Relaxed point defects in LiIn5Se4S4 (F-43m)

Each is one defect in a periodic cell, named by the atoms that it adds and removes. Nearby atoms may have rearranged, and its site needn't be the most stable one. Unless it was free, the lattice is the bulk crystal's, which may come from another functional.

One In vacancy (In24Li5S20Se20, net moment 1 μB), relaxed in r2SCAN+rVV10:
69
Lattice="0 -11.088 0 11.088 5.544 5.544 -5.544 -5.544 11.088" pbc="T T T"
Li 0.069 0.022 0.048
Se 1.254 -6.882 1.334
S 1.462 -1.543 1.452
In 1.43 -4.171 1.563
Se 3.848 -7.562 2.192
In 7.259 -7.009 4.033
In 1.406 -1.325 4.026
In -1.384 -9.589 4.055
S -1.484 -6.989 4.068
S 1.466 -4.013 4.139
S 4.066 -1.316 4.07
S 6.987 1.54 4.059
Se -1.374 -12.398 4.249
Se 1.291 -9.746 4.191
In 3.999 -3.8 4.153
Se 6.716 -4.35 4.257
Li -0.005 -5.531 5.542
Li 5.571 0.073 5.56
Se 6.726 -6.86 6.748
Se -1.318 -9.782 6.846
Se 4.253 -4.342 6.797
Se 1.265 -1.297 6.814
Se 9.742 1.272 6.835
In 1.469 -9.598 6.875
In -1.526 -12.564 7.03
S 4.078 -9.577 7.002
S 1.51 -6.991 7.002
S -1.481 -4.079 7.039
S 9.606 -4.125 6.984
S 6.996 -1.506 6.976
In 9.6 -1.524 7.019
In 7.058 -4.09 7.058
In 4.051 -7.041 7.294
In 2.72 -2.806 8.28
In 8.227 2.737 8.317
In -2.814 -8.335 8.353
S 1.414 -9.668 9.55
S -1.455 -12.503 9.605
In 3.975 -9.683 9.611
In 1.418 -7.11 9.61
S 7.05 -4.1 9.621
In -1.472 -3.978 9.626
In 7.046 -1.514 9.566
S -4.067 -15.166 9.655
In -4.049 -12.576 9.704
S 4.034 -7.056 9.786
Se 1.295 -4.312 9.798
Se 4.262 -1.348 9.765
Se 6.754 1.258 9.83
Se -4.28 -9.816 9.852
Se -1.319 -6.802 9.855
Li 5.596 -5.546 11.126
Li -0.059 -11.182 11.179
Se 4.237 -9.846 12.387
Se 1.204 -6.831 12.392
Se -1.295 -4.134 12.402
Se 6.852 -1.27 12.354
In 1.497 -4.04 12.543
S 1.564 -12.536 12.561
In -1.531 -7.162 12.577
S 6.979 -7.004 12.625
S 4.082 -4.127 12.567
In 4.149 -1.547 12.565
In 7.02 1.515 12.62
S -1.486 -9.717 12.689
In 2.704 -8.369 13.847
In 4.056 -4.111 15.154
S 4.212 -1.493 15.183
Se 4.203 -6.876 15.331
